Relaxed surfaces of La16Ni8O33 (I-4)

Miller indices refer to the conventional cell with roughly a = 7.8 Å, c = 25.4 Å. A slab's termination, or an adsorbate's site, needn't be the most stable one. Unless it was free, the lattice is the bulk crystal's, which may come from another functional.

A (103) slab (32 La, 16 Ni and 66 O atoms, net moment 2 μB), relaxed in r2SCAN with the first 44 atoms held:
114
Lattice="7.75 0 0 3.8744 17.1446 0 0 0 27.0397" pbc="T T F"
La 1.977 8.224 11.906
La 5.76 8.246 11.888
La 3.899 16.777 11.884
La 7.704 16.823 11.866
O 5.834 5.532 12.042
Ni 3.87 5.631 12.112
O 3.893 14.118 12.064
Ni 7.74 5.65 12.165
O 1.902 5.699 12.245
Ni 5.833 14.222 12.153
Ni 9.663 14.216 12.157
La 3.94 11.591 12.314
La 7.772 11.64 12.349
La 5.803 3.031 12.434
La 1.942 3.074 12.381
O 7.731 14.436 12.352
O 3.973 7.474 13.234
O 4.057 1.444 13.393
O 5.827 10.109 13.363
O 7.561 1.387 13.476
O 7.744 4.307 13.516
O 9.715 12.783 13.5
O 5.678 15.96 13.523
O 3.879 4.418 13.631
O 7.556 7.253 13.606
O 9.666 9.848 13.648
O 5.816 12.989 13.689
O 9.803 15.729 13.78
La 5.779 5.696 14.743
La 3.831 14.161 14.723
La 7.818 14.143 14.777
O 1.919 2.893 14.883
La 1.984 5.584 14.852
Ni 3.877 2.976 14.995
Ni 7.756 3.038 15.009
Ni 9.694 11.545 14.971
O 3.901 11.613 15.016
Ni 5.805 11.564 14.965
O 7.722 11.626 15.037
O 5.836 3.127 15.062
La 5.849 0.46 15.187
La 3.786 8.908 15.218
La 1.891 0.38 15.267
La 7.744 8.947 15.263
O 3.928 9.552 8.103
O 7.71 10.078 8.245
O 6.169 13.404 8.324
O 5.823 3.594 8.447
O 9.725 15.038 8.365
O 1.961 3.5 8.503
O 3.6 12.213 8.531
La 5.682 11.098 8.719
La 9.784 10.666 8.998
La 7.713 2.339 9.099
La 3.949 2.356 9.105
La 3.994 14.234 9.212
O 3.958 17.082 9.155
O 7.734 17.113 9.238
O 1.973 8.071 9.319
Ni 3.897 8.279 9.327
Ni 9.729 16.745 9.278
O 5.78 8.059 9.367
Ni 7.706 8.54 9.407
La 7.879 14.231 9.449
Ni 5.835 17.014 9.451
La 5.859 5.589 9.627
La 1.911 5.518 9.655
O 3.868 6.67 10.393
O 7.761 6.765 10.553
O 5.885 15.484 10.598
O 5.867 1.492 10.65
O 7.858 3.997 10.749
O 9.31 12.55 10.693
O 3.782 3.942 10.839
O 1.904 1.269 10.89
O 3.769 9.621 10.939
O 5.85 12.259 10.994
O 9.679 15.82 10.983
O 7.891 9.581 11.107
O 3.954 6.581 15.692
O 5.765 10.09 16.139
O 3.84 1.455 16.222
O 9.317 7.557 16.178
O 9.695 13.348 16.264
O 3.951 15.981 16.264
O 7.629 15.849 16.423
O 8.099 4.686 16.474
O 5.818 13.103 16.518
O 7.735 1.761 16.56
O 6.196 7.502 16.71
O 9.709 10.414 16.712
O 3.681 4.214 16.808
La 3.972 11.632 17.55
La 2.052 2.846 17.602
La 7.67 11.615 17.609
Ni 7.718 0.208 17.679
La 5.6 3.028 17.72
O 3.992 8.881 17.733
Ni 3.861 0.395 17.844
Ni 9.713 8.692 17.794
Ni 5.916 9.11 17.804
O 5.834 0.159 17.917
O 1.864 0.222 17.96
La 4.089 6.438 18.002
La 9.648 14.857 18.013
La 7.794 6.429 18.073
O 7.758 9.121 18.092
La 5.847 14.844 18.059
O 3.847 13.775 18.61
O 5.929 5.08 18.674
O 5.77 10.714 18.686
O 7.778 13.708 18.698
O 3.82 2.152 18.818
O 2.073 6.987 18.899

A (101) slab (32 La, 16 Ni and 66 O atoms, net moment 1.1 μB), relaxed in r2SCAN with the first 46 atoms held:
114
Lattice="7.75 0 0 3.8739 13.1838 0 0 0 30.2987" pbc="T T F"
O 9.652 10.846 12.098
O 3.974 12.875 12.223
O 5.828 6.319 12.519
O 7.557 12.836 12.654
O 1.923 6.221 12.873
La 7.662 1.841 13.393
La 3.871 1.896 13.417
La 5.803 8.522 13.422
La 9.693 8.537 13.355
O 1.907 3.465 13.814
O 7.745 10.14 13.846
O 5.816 3.719 13.912
O 3.879 10.29 13.902
La 7.775 5.219 14.394
La 3.83 5.253 14.358
La 5.78 11.923 14.352
La 9.734 11.869 14.499
O 0.008 0.001 14.809
O 5.379 1.031 15.014
O 4.058 7.505 14.972
O 7.561 7.489 15.071
O 2.385 0.978 15.228
O 7.769 2.899 15.704
Ni 1.959 3.032 15.74
Ni 5.789 3.028 15.747
O 9.67 9.455 15.689
Ni 7.756 9.641 15.74
O 3.858 3.31 15.827
Ni 3.878 9.578 15.755
O 5.837 9.744 15.75
O 1.804 5.191 16.225
O 7.945 11.683 16.394
O 5.929 5.093 16.556
O 3.751 11.486 16.771
La 7.816 0.729 17.022
La 3.898 0.787 17.033
La 5.849 7.393 17.015
La 9.642 7.355 17.122
O 3.869 8.73 17.515
O 5.841 2.316 17.577
O 7.749 8.961 17.593
O 1.942 2.583 17.658
La 3.944 4.094 18.141
La 7.707 4.086 18.085
La 5.76 10.711 18.084
La 9.727 10.699 18.109
O 1.938 3.571 8.16
O 5.835 11.735 8.396
O 9.673 11.677 8.375
Ni 3.853 12.129 8.423
O 3.868 5.324 8.52
O 7.759 5.322 8.522
Ni 1.941 5.418 8.504
Ni 5.813 5.68 8.534
Ni 7.781 12.153 8.467
O 9.697 7.267 9.242
O 7.709 0.687 9.329
O 3.932 0.709 9.386
O 5.807 7.371 9.471
La 3.733 3.068 9.588
La 7.894 3.069 9.574
La 5.831 9.671 9.744
La 9.679 9.557 9.773
O 5.809 4.379 10.013
O 3.861 10.955 10.003
O 7.771 11.064 10.119
O 1.947 4.859 10.369
La 5.798 13.051 10.616
La 3.882 6.407 10.732
La 7.746 6.398 10.74
La 9.727 13.033 10.66
O 1.932 2.161 11.243
O 3.709 8.662 11.539
O 7.928 8.657 11.465
O 5.804 1.981 11.692
Ni 5.81 4.053 11.979
O 7.777 4.174 12.027
O 5.834 10.62 11.987
Ni 3.864 10.771 11.99
Ni 7.748 10.769 12.038
Ni 1.927 4.104 12.054
O 3.836 4.184 12.06
O 5.834 12.988 18.733
O 3.771 6.317 18.91
O 7.848 6.357 18.86
O 9.69 12.944 18.935
O 5.81 8.375 19.426
Ni 5.832 1.797 19.483
O 7.773 1.845 19.476
Ni 1.954 1.857 19.488
O 3.889 1.873 19.467
Ni 3.869 8.352 19.463
Ni 7.745 8.417 19.492
O 9.68 8.48 19.465
O 5.847 3.989 19.91
O 3.92 10.555 19.878
O 7.689 10.564 19.954
O 1.953 3.956 20.053
La 1.963 6.162 20.823
La 5.841 6.181 20.846
La 3.847 12.781 20.8
La 7.745 12.768 20.793
O 1.967 1.538 21.525
O 7.731 8.165 21.54
La 5.791 9.627 21.519
O 5.838 1.591 21.567
La 3.896 3.014 21.583
La 7.783 3.023 21.567
O 3.859 8.184 21.559
La 9.672 9.594 21.567
O 5.784 11.809 21.821
O 9.686 11.785 21.831
O 3.929 5.2 21.877
O 7.744 5.208 21.876

A (112) slab (48 La, 24 Ni and 99 O atoms), relaxed in r2SCAN with the first 73 atoms held:
171
Lattice="10.9605 0 0 -0.0009 13.7418 0 0 0 30.7595" pbc="T T F"
O 6.704 9.666 12.108
La 4.133 3.272 12.17
La 9.664 3.257 12.158
La 4.073 10.098 12.2
La 9.663 10.051 12.168
O 1.608 9.636 12.397
Ni 6.861 4.83 12.845
Ni 1.381 4.876 12.883
Ni 1.387 11.727 12.889
Ni 6.849 11.675 12.865
La 9.568 6.466 13.52
O 7.235 6.86 13.48
La 4.106 13.33 13.508
La 9.566 13.303 13.52
O 1.399 0.1 13.558
O 6.984 0.048 13.651
La 4.081 6.456 13.676
O 1.497 6.783 13.877
O 2.729 4.159 14.051
O 8.239 4.161 14.081
O 10.942 4.226 14.115
O 5.497 4.407 14.163
O 3.88 8.842 14.19
O 8.242 11.2 14.158
O 5.492 11.298 14.174
O 10.946 11.301 14.207
O 2.728 11.458 14.238
O 9.742 8.67 14.392
O 4.321 1.685 14.537
O 9.707 1.652 14.62
La 6.759 8.976 14.63
La 1.305 2.151 14.688
La 6.814 2.168 14.72
La 1.418 9.026 14.672
Ni 4.095 3.725 15.393
Ni 9.579 3.776 15.391
O 5.487 7.184 15.386
Ni 4.09 10.643 15.377
Ni 9.592 10.599 15.362
La 6.876 5.437 16.039
La 1.393 5.336 16.109
O 9.47 5.812 16.113
La 1.389 12.186 16.149
La 6.864 12.185 16.086
O 3.715 5.59 16.423
O 9.442 12.611 16.386
O 2.723 2.913 16.522
O 8.222 9.972 16.543
O 4.071 12.585 16.458
O 8.237 3.173 16.6
O 2.742 9.945 16.624
O 5.492 9.961 16.606
O 10.94 10.142 16.649
O 5.518 3.331 16.691
O 10.913 3.313 16.683
O 6.728 0.682 16.879
O 1.16 0.622 16.989
O 1.223 7.48 17.133
La 4.184 1.072 17.183
La 9.613 1.086 17.195
La 4.183 7.865 17.193
La 9.554 7.912 17.225
O 7.088 7.451 17.422
Ni 1.381 2.644 17.87
Ni 6.861 2.691 17.908
Ni 1.369 9.489 17.891
Ni 6.867 9.541 17.914
La 4.088 4.28 18.545
O 1.755 4.675 18.505
La 4.086 11.117 18.545
La 9.586 11.145 18.533
O 6.878 11.656 18.583
O 1.503 11.604 18.676
O 2.043 9.14 7.755
Ni 1.351 7.513 8.036
Ni 6.748 7.208 8.123
O 5.35 6.223 8.669
La 4.114 8.531 8.718
O 6.698 8.977 8.701
La 3.95 1.52 8.823
La 9.521 1.478 8.858
La 9.516 8.548 8.919
O 0.024 6.613 8.973
O 1.704 2.156 9.084
O 7.303 2.179 9.142
O 8.133 6.446 9.063
O 2.595 6.582 9.135
O 10.895 13.191 9.163
O 2.763 13.283 9.181
O 8.22 13.256 9.231
O 5.439 13.377 9.234
La 1.479 11.235 9.46
La 6.758 11.273 9.649
O 9.941 3.711 9.699
La 6.779 4.269 9.741
O 4.072 10.623 9.685
O 9.002 10.617 9.727
O 4.309 3.675 9.754
La 1.367 4.296 9.768
O 0.37 9.301 10.043
Ni 9.614 5.751 10.189
Ni 4.132 5.857 10.215
Ni 9.552 12.549 10.285
Ni 4.097 12.699 10.329
La 1.341 0.619 11.012
La 6.862 0.655 11.044
O 4.126 7.943 11.073
La 1.412 7.525 11.155
La 6.865 7.483 11.187
O 3.99 1.058 11.272
O 9.605 1.077 11.267
O 9.288 7.873 11.312
O 8.248 5.173 11.484
O 10.927 12.074 11.505
O 2.728 12.198 11.539
O 2.766 5.348 11.582
O 0.006 5.539 11.639
O 5.489 5.515 11.615
O 5.443 12.279 11.607
O 8.259 12.268 11.639
O 6.652 2.831 12.049
O 1.238 2.875 11.957
La 9.488 4.248 18.595
O 6.985 4.64 18.821
O 2.778 2.011 19.106
O 8.27 2.02 19.099
O 2.784 8.951 19.096
O 5.472 2.152 19.179
O 10.929 2.29 19.224
O 0.011 9.095 19.242
O 8.287 9.081 19.202
O 5.542 9.09 19.27
O 9.711 6.433 19.497
O 4.362 6.482 19.5
O 9.739 13.305 19.523
La 1.364 6.854 19.605
O 4.227 13.297 19.553
La 6.842 6.881 19.655
La 1.361 13.717 19.75
La 6.829 13.738 19.755
Ni 4.117 1.676 20.421
Ni 9.578 1.732 20.437
Ni 4.129 8.61 20.542
Ni 9.605 8.719 20.635
O 3.899 3.782 21.031
O 9.213 3.805 21.001
La 1.444 10.08 20.997
O 3.838 10.699 21.041
La 1.487 3.072 21.071
La 6.841 3.157 21.125
La 6.894 10.1 21.054
O 9.336 10.722 21.111
O 0.94 5.255 21.378
O 2.798 0.991 21.538
O 8.254 1.053 21.525
O 2.618 7.792 21.46
O 5.468 1.175 21.575
O 10.922 1.197 21.581
O 1.012 12.231 21.62
O 6.496 12.23 21.621
O 8.19 7.779 21.682
La 9.753 5.885 21.896
O 0.059 8.004 21.905
La 4.228 12.86 21.938
La 9.729 12.886 21.941
O 5.425 8.188 22.032
O 6.611 5.341 22.107
La 3.976 5.902 22.122
Ni 6.744 7.104 22.636
Ni 1.475 7.374 22.967
O 2.533 6.241 23.802

A (101) slab (32 La, 16 Ni and 66 O atoms), relaxed in r2SCAN with the first 44 atoms held:
114
Lattice="7.75 0 0 3.8739 13.1838 0 0 0 29.9933" pbc="T T F"
O 7.556 10.558 12.192
O 1.922 3.943 12.412
La 1.942 6.259 12.893
La 3.786 12.747 12.931
La 5.803 6.244 12.96
La 7.744 12.802 12.955
O 1.906 1.187 13.352
O 7.744 7.862 13.384
O 3.879 8.012 13.44
O 5.815 1.441 13.45
La 7.775 2.941 13.932
La 3.83 2.975 13.896
La 5.779 9.645 13.89
La 9.734 9.591 14.037
O 3.881 10.907 14.348
O 4.057 5.227 14.51
O 7.561 5.212 14.609
O 9.252 11.936 14.552
O 6.259 11.884 14.766
O 7.769 0.621 15.243
O 9.669 7.177 15.228
Ni 5.788 0.75 15.285
Ni 1.958 0.754 15.278
Ni 3.877 7.3 15.293
Ni 7.756 7.363 15.278
O 5.836 7.466 15.288
O 3.857 1.032 15.365
O 1.803 2.913 15.763
O 7.944 9.405 15.932
O 5.928 2.815 16.094
O 3.75 9.208 16.309
La 5.849 5.115 16.553
La 3.939 11.634 16.561
La 7.771 11.693 16.571
La 1.891 5.077 16.66
O 5.84 0.038 17.115
O 3.868 6.452 17.053
O 7.749 6.683 17.132
O 1.942 0.305 17.196
La 7.706 1.808 17.623
La 5.759 8.433 17.622
La 9.726 8.421 17.647
La 3.943 1.816 17.679
O 5.826 10.75 18.146
O 3.86 2.888 7.95
O 5.818 9.472 7.902
O 9.673 9.479 7.921
Ni 3.867 9.883 7.935
O 7.752 2.888 7.951
Ni 1.932 3.316 8.01
Ni 5.804 3.302 7.991
Ni 7.75 9.913 7.974
O 3.849 11.655 8.834
O 7.768 11.668 8.898
O 1.94 5.04 8.958
O 5.798 5.036 8.968
La 3.862 0.759 9.343
La 7.753 0.76 9.33
La 5.821 7.384 9.306
La 9.664 7.345 9.353
O 3.869 8.715 9.526
O 5.805 2.192 9.612
O 7.739 8.804 9.61
O 1.932 2.27 9.672
La 3.89 4.14 10.22
La 7.72 4.133 10.223
La 5.786 10.743 10.16
La 9.723 10.726 10.155
O 5.795 13.024 10.849
O 3.767 6.361 11.05
O 7.838 6.36 10.973
O 9.675 12.983 11.018
O 7.762 1.905 11.544
O 5.806 8.372 11.518
Ni 3.862 8.503 11.527
Ni 1.922 1.848 11.566
O 3.841 1.909 11.567
Ni 5.806 1.892 11.568
Ni 7.731 8.52 11.573
O 9.662 8.549 11.575
O 3.92 10.622 11.706
O 5.808 3.994 12.08
O 3.744 4.035 18.257
O 7.848 4.081 18.323
O 9.719 10.726 18.339
Ni 3.872 6.087 18.917
O 5.776 6.079 18.901
O 1.965 6.192 18.977
Ni 7.739 6.261 19.041
Ni 9.717 12.714 18.995
O 3.913 12.761 18.982
Ni 5.822 12.794 18.999
O 7.75 12.801 18.968
O 7.663 8.316 19.265
O 5.865 1.713 19.404
O 3.915 8.26 19.388
O 1.935 1.686 19.526
La 7.728 10.464 20.225
La 1.944 3.936 20.311
La 5.865 3.959 20.355
La 3.827 10.448 20.409
O 3.885 5.613 20.72
O 7.719 5.819 20.943
O 5.827 12.479 20.944
O 9.734 12.529 21.017
La 3.907 0.745 21.122
La 7.783 0.777 21.098
O 5.848 9.627 21.198
O 9.588 9.574 21.205
La 9.859 7.347 21.341
La 5.636 7.394 21.273
O 3.93 2.883 21.372
O 7.756 2.932 21.403
O 3.876 7.731 22.516

A (112) slab (48 La, 24 Ni and 99 O atoms, net moment 1.9 μB), relaxed in r2SCAN with the first 73 atoms held:
171
Lattice="10.9605 0 0 -0.0009 13.7418 0 0 0 30.7212" pbc="T T F"
O 6.704 0.295 12.069
La 9.664 0.68 12.13
La 4.133 7.643 12.132
La 9.664 7.629 12.119
La 4.074 0.727 12.162
O 1.609 0.266 12.358
Ni 6.85 2.304 12.827
Ni 1.381 9.248 12.845
Ni 6.861 9.201 12.807
Ni 1.387 2.356 12.851
O 7.235 11.232 13.442
La 9.567 3.933 13.482
La 4.107 3.96 13.469
O 1.399 4.471 13.52
La 9.568 10.838 13.482
O 6.984 4.419 13.613
La 4.081 10.827 13.638
O 1.497 11.154 13.838
O 2.729 8.53 14.013
O 8.239 8.532 14.043
O 8.243 1.829 14.12
O 5.493 1.928 14.135
O 10.942 8.597 14.077
O 5.497 8.778 14.125
O 10.947 1.93 14.169
O 2.729 2.088 14.2
O 3.88 13.214 14.152
O 9.742 13.042 14.354
O 4.321 6.056 14.499
O 9.706 6.024 14.582
La 6.759 13.347 14.592
La 1.418 13.397 14.633
La 1.305 6.522 14.65
La 6.814 6.539 14.682
Ni 9.592 1.229 15.323
Ni 4.091 1.272 15.339
O 5.487 11.555 15.348
Ni 4.095 8.096 15.354
Ni 9.579 8.147 15.352
La 6.865 2.814 16.047
La 6.875 9.809 16.001
La 1.39 2.815 16.11
La 1.393 9.707 16.07
O 9.47 10.183 16.075
O 9.443 3.241 16.348
O 4.072 3.214 16.42
O 3.715 9.962 16.384
O 8.223 0.601 16.505
O 2.723 7.284 16.484
O 2.742 0.574 16.585
O 5.493 0.59 16.567
O 10.941 0.772 16.611
O 8.236 7.544 16.562
O 10.913 7.684 16.645
O 5.518 7.703 16.653
O 6.728 5.053 16.841
O 1.159 4.993 16.95
La 4.184 5.443 17.144
O 1.223 11.851 17.094
La 9.613 5.457 17.157
La 4.183 12.236 17.155
La 9.553 12.283 17.187
O 7.088 11.822 17.383
Ni 1.381 7.015 17.832
Ni 1.37 0.119 17.852
Ni 6.868 0.171 17.876
Ni 6.861 7.062 17.87
La 4.087 1.747 18.507
La 9.587 1.774 18.494
O 6.879 2.286 18.545
La 4.088 8.652 18.507
O 1.755 9.046 18.467
O 1.504 2.233 18.638
O 1.677 0.133 7.989
O 6.071 13.665 8.097
Ni 6.753 12.015 8.195
La 3.738 13.006 8.519
La 10.156 13.015 8.531
La 9.478 5.846 8.808
La 3.999 5.908 8.783
O 8.243 11.337 8.98
O 7.255 6.533 9.096
O 1.799 6.606 9.082
O 5.556 10.842 9.099
O 8.188 3.859 9.207
O 10.849 3.882 9.154
O 2.764 3.966 9.2
O 5.425 3.963 9.197
O 2.779 10.912 9.211
O 0.087 11.035 9.202
O 8.912 1.151 9.548
La 1.465 1.919 9.466
La 6.729 1.856 9.469
O 3.903 1.238 9.735
O 9.974 7.94 9.68
O 4.49 7.966 9.745
La 6.76 8.639 9.707
La 1.283 8.762 9.68
Ni 9.523 3.156 10.245
O 0.229 0.007 10.275
Ni 4.09 3.34 10.326
Ni 4.139 10.43 10.343
Ni 9.566 10.487 10.301
La 1.338 5.041 10.965
La 6.856 5.001 11.005
La 1.405 11.914 11.101
La 6.912 11.881 11.142
O 4.054 12.279 11.213
O 4.047 5.421 11.275
O 9.545 5.436 11.294
O 8.199 9.568 11.398
O 10.896 2.759 11.519
O 2.785 9.69 11.524
O 9.321 12.15 11.512
O 2.748 2.919 11.591
O 5.457 2.892 11.574
O 8.262 2.853 11.614
O 0.004 9.858 11.648
O 5.435 9.889 11.645
O 1.25 7.244 12.001
O 6.673 7.218 12.056
La 9.535 8.562 18.578
O 6.941 8.976 18.842
O 8.221 6.332 19.065
O 2.808 6.377 19.058
O 5.52 6.418 19.137
O 2.757 13.255 19.111
O 0.044 6.675 19.209
O 10.947 13.436 19.209
O 8.263 13.523 19.21
O 5.547 13.493 19.29
O 9.495 10.798 19.402
O 9.804 3.926 19.533
O 4.396 10.846 19.529
La 1.312 11.21 19.502
O 4.28 3.899 19.612
La 1.339 4.439 19.623
La 6.841 4.363 19.564
La 6.88 11.277 19.572
Ni 4.152 6 20.422
Ni 9.583 6.111 20.505
Ni 4.12 12.87 20.513
Ni 9.591 13.106 20.606
O 4.088 8.111 20.935
La 1.437 0.549 20.992
O 3.802 1.23 21.011
La 6.809 7.607 20.993
O 9.102 8.099 21
La 6.87 0.725 21.059
O 9.426 1.371 21.128
O 0.612 9.597 21.139
La 1.575 7.449 21.337
O 2.759 5.358 21.51
O 2.627 11.97 21.547
O 8.195 5.174 21.643
O 1.316 2.784 21.67
O 0.086 5.54 21.654
O 8.102 12.315 21.658
O 5.462 5.686 21.847
La 9.478 10.269 21.805
O 0.01 12.197 21.772
O 6.338 2.846 21.92
La 3.823 3.334 21.9
La 10.002 3.491 21.944
La 4.153 10.158 22.032
O 6.782 9.801 22.058
O 5.381 12.64 22.08
Ni 6.713 4.538 22.508
Ni 1.354 10.85 22.466
Ni 6.701 11.572 22.635
O 2.356 9.406 23.119

A (112) slab (48 La, 24 Ni and 99 O atoms, net moment 1.1 μB), relaxed in r2SCAN with the first 73 atoms held:
171
Lattice="10.9605 0 0 -0.0009 13.7418 0 0 0 30.7212" pbc="T T F"
O 6.704 0.295 12.069
La 9.664 0.68 12.13
La 4.133 7.643 12.132
La 9.664 7.629 12.119
La 4.074 0.727 12.162
O 1.609 0.266 12.358
Ni 6.85 2.304 12.827
Ni 1.381 9.248 12.845
Ni 6.861 9.201 12.807
Ni 1.387 2.356 12.851
O 7.235 11.232 13.442
La 9.567 3.933 13.482
La 4.107 3.96 13.469
O 1.399 4.471 13.52
La 9.568 10.838 13.482
O 6.984 4.419 13.613
La 4.081 10.827 13.638
O 1.497 11.154 13.838
O 2.729 8.53 14.013
O 8.239 8.532 14.043
O 8.243 1.829 14.12
O 5.493 1.928 14.135
O 10.942 8.597 14.077
O 5.497 8.778 14.125
O 10.947 1.93 14.169
O 2.729 2.088 14.2
O 3.88 13.214 14.152
O 9.742 13.042 14.354
O 4.321 6.056 14.499
O 9.706 6.024 14.582
La 6.759 13.347 14.592
La 1.418 13.397 14.633
La 1.305 6.522 14.65
La 6.814 6.539 14.682
Ni 9.592 1.229 15.323
Ni 4.091 1.272 15.339
O 5.487 11.555 15.348
Ni 4.095 8.096 15.354
Ni 9.579 8.147 15.352
La 6.865 2.814 16.047
La 6.875 9.809 16.001
La 1.39 2.815 16.11
La 1.393 9.707 16.07
O 9.47 10.183 16.075
O 9.443 3.241 16.348
O 4.072 3.214 16.42
O 3.715 9.962 16.384
O 8.223 0.601 16.505
O 2.723 7.284 16.484
O 2.742 0.574 16.585
O 5.493 0.59 16.567
O 10.941 0.772 16.611
O 8.236 7.544 16.562
O 10.913 7.684 16.645
O 5.518 7.703 16.653
O 6.728 5.053 16.841
O 1.159 4.993 16.95
La 4.184 5.443 17.144
O 1.223 11.851 17.094
La 9.613 5.457 17.157
La 4.183 12.236 17.155
La 9.553 12.283 17.187
O 7.088 11.822 17.383
Ni 1.381 7.015 17.832
Ni 1.37 0.119 17.852
Ni 6.868 0.171 17.876
Ni 6.861 7.062 17.87
La 4.087 1.747 18.507
La 9.587 1.774 18.494
O 6.879 2.286 18.545
La 4.088 8.652 18.507
O 1.755 9.046 18.467
O 1.504 2.233 18.638
O 1.679 0.123 7.998
O 6.084 13.651 8.113
Ni 6.767 12.001 8.202
La 3.745 12.998 8.53
La 10.154 13.019 8.536
La 9.48 5.847 8.807
La 3.997 5.905 8.782
O 8.265 11.317 8.971
O 7.256 6.53 9.091
O 1.794 6.6 9.077
O 5.559 10.834 9.097
O 8.189 3.858 9.207
O 10.851 3.88 9.152
O 2.765 3.964 9.198
O 5.425 3.962 9.196
O 2.775 10.902 9.207
O 0.08 11.03 9.219
O 8.915 1.148 9.543
La 1.468 1.917 9.468
La 6.73 1.855 9.472
O 3.909 1.24 9.733
O 9.971 7.945 9.678
O 4.485 7.964 9.744
La 6.757 8.635 9.704
La 1.29 8.755 9.685
Ni 9.524 3.154 10.242
O 0.228 0.005 10.279
Ni 4.09 3.338 10.325
Ni 4.139 10.424 10.34
Ni 9.57 10.473 10.303
La 1.338 5.04 10.965
La 6.856 5.001 11.003
La 1.408 11.912 11.106
La 6.911 11.88 11.144
O 4.053 12.286 11.196
O 4.045 5.42 11.272
O 9.547 5.436 11.29
O 8.199 9.576 11.387
O 10.897 2.758 11.517
O 2.788 9.694 11.521
O 9.318 12.149 11.508
O 8.262 2.85 11.613
O 2.748 2.915 11.589
O 5.458 2.892 11.573
O 5.435 9.891 11.643
O 10.949 9.858 11.638
O 1.25 7.249 11.989
O 6.676 7.222 12.047
La 9.503 8.573 18.538
O 6.978 8.995 18.844
O 2.788 6.368 19.046
O 8.226 6.352 19.058
O 2.772 13.289 19.077
O 5.535 6.456 19.174
O 0.028 6.669 19.185
O 10.955 13.448 19.195
O 8.263 13.495 19.203
O 5.556 13.52 19.28
O 4.417 10.877 19.441
O 9.795 3.934 19.508
O 9.649 10.759 19.45
La 1.337 11.207 19.548
O 4.284 3.906 19.61
La 1.348 4.397 19.617
La 6.821 4.367 19.564
La 6.861 11.279 19.599
Ni 4.141 6.081 20.482
Ni 9.57 6.086 20.47
Ni 4.137 12.903 20.48
Ni 9.6 13.133 20.61
La 1.452 0.583 20.974
O 3.818 1.258 21.005
La 6.863 7.619 21.011
O 9.225 8.121 20.984
O 3.952 8.152 20.968
La 6.879 0.745 21.058
O 9.385 1.389 21.099
La 1.471 7.399 21.093
O 2.632 12.063 21.422
O 2.715 5.362 21.521
O 0.917 9.676 21.486
O 1.293 2.8 21.648
O 8.166 5.201 21.61
O 0.053 5.502 21.619
O 8.151 12.294 21.663
La 9.614 10.275 21.821
O 0.033 12.28 21.764
O 6.368 2.902 21.857
La 3.822 3.385 21.897
La 9.97 3.503 21.942
O 5.442 5.795 21.961
O 6.817 9.783 22.041
O 5.428 12.606 21.999
La 4.092 10.219 22.11
Ni 6.673 4.597 22.512
Ni 6.745 11.544 22.618
Ni 1.434 11.202 22.699
O 2.652 10.305 23.71

A (103) slab (32 La, 16 Ni and 66 O atoms, net moment 1 μB), relaxed in r2SCAN with the first 45 atoms held:
114
Lattice="7.75 0 0 3.8744 17.1446 0 0 0 27.0794" pbc="T T F"
La 7.707 2.271 11.9
La 5.78 10.951 11.92
La 3.944 2.254 11.954
La 9.734 10.839 12.029
O 1.92 8.148 12.06
Ni 5.806 16.818 12.142
Ni 9.694 16.8 12.148
Ni 3.878 8.231 12.172
Ni 7.756 8.293 12.185
O 5.837 8.382 12.239
O 3.902 16.868 12.193
O 7.723 16.881 12.214
La 1.892 5.635 12.444
La 5.849 5.715 12.364
La 3.786 14.163 12.395
La 7.745 14.202 12.44
O 3.882 11.892 12.877
O 3.869 6.705 13.393
O 5.828 1.434 13.542
O 7.929 3.986 13.516
O 9.253 12.732 13.506
O 5.781 15.446 13.476
O 3.712 3.904 13.604
O 7.749 6.879 13.563
O 7.945 9.853 13.658
O 6.259 12.592 13.677
O 9.689 15.632 13.674
O 1.922 1.193 13.819
O 3.751 9.512 13.913
La 7.704 16.823 14.739
La 1.977 8.224 14.779
La 5.76 8.246 14.761
La 3.899 16.777 14.757
O 5.834 5.532 14.915
O 3.893 14.118 14.937
Ni 3.87 5.631 14.985
Ni 7.74 5.65 15.038
Ni 5.833 14.222 15.026
Ni 9.663 14.216 15.03
O 1.902 5.699 15.118
La 3.94 11.591 15.188
La 7.772 11.64 15.222
O 7.731 14.436 15.225
La 5.803 3.031 15.307
La 1.942 3.074 15.254
O 5.825 4.337 8.333
O 1.943 0.383 8.429
O 1.956 6.083 8.436
O 7.71 9.032 8.4
O 3.869 9.257 8.406
O 3.809 14.736 8.438
O 7.784 14.706 8.502
La 5.79 13.541 9.041
La 7.873 4.853 9.137
La 9.687 13.504 9.128
La 3.78 4.842 9.15
Ni 1.947 2.107 9.339
La 1.935 8.285 9.322
Ni 7.754 10.738 9.35
Ni 3.863 10.87 9.345
O 5.771 11.003 9.299
O 3.863 2.38 9.374
O 7.778 2.405 9.372
Ni 5.816 2.597 9.415
O 9.707 11.036 9.383
La 5.774 8.451 9.521
La 3.972 16.753 9.498
La 7.64 16.764 9.513
O 3.93 12.578 10.318
O 5.818 0.826 10.478
O 4.183 6.641 10.602
O 7.631 12.531 10.697
O 5.772 15.3 10.674
O 1.949 3.982 10.783
O 7.573 6.528 10.771
O 7.709 9.683 10.942
O 1.95 1.144 11.011
O 3.907 9.729 10.953
O 9.71 15.023 10.957
O 5.802 3.699 11.134
O 5.877 10.204 16.063
O 3.959 1.514 16.226
O 7.671 1.532 16.223
O 3.918 7.41 16.215
O 9.719 12.791 16.316
O 7.413 7.349 16.446
O 5.634 15.964 16.534
O 3.921 4.402 16.565
O 7.803 4.435 16.604
O 9.698 9.954 16.555
O 5.797 13.018 16.704
O 9.826 15.774 16.685
La 5.77 5.652 17.501
La 3.747 14.093 17.517
La 7.906 14.065 17.61
La 2.166 5.722 17.708
Ni 3.908 2.79 17.829
Ni 7.774 2.832 17.801
O 1.973 3.052 17.825
O 5.836 3.072 17.845
Ni 5.76 11.302 17.761
O 3.87 11.583 17.945
O 7.747 11.638 17.878
Ni 9.718 11.657 17.886
La 7.779 9.119 17.971
La 5.862 0.619 18.129
La 1.935 0.654 18.091
La 3.749 8.824 18.195
O 9.428 7.754 18.703
O 4.172 6.442 18.754
O 9.707 13.542 18.822
O 5.753 9.649 18.854
O 3.899 1.08 19.053
O 7.777 1.2 19.089
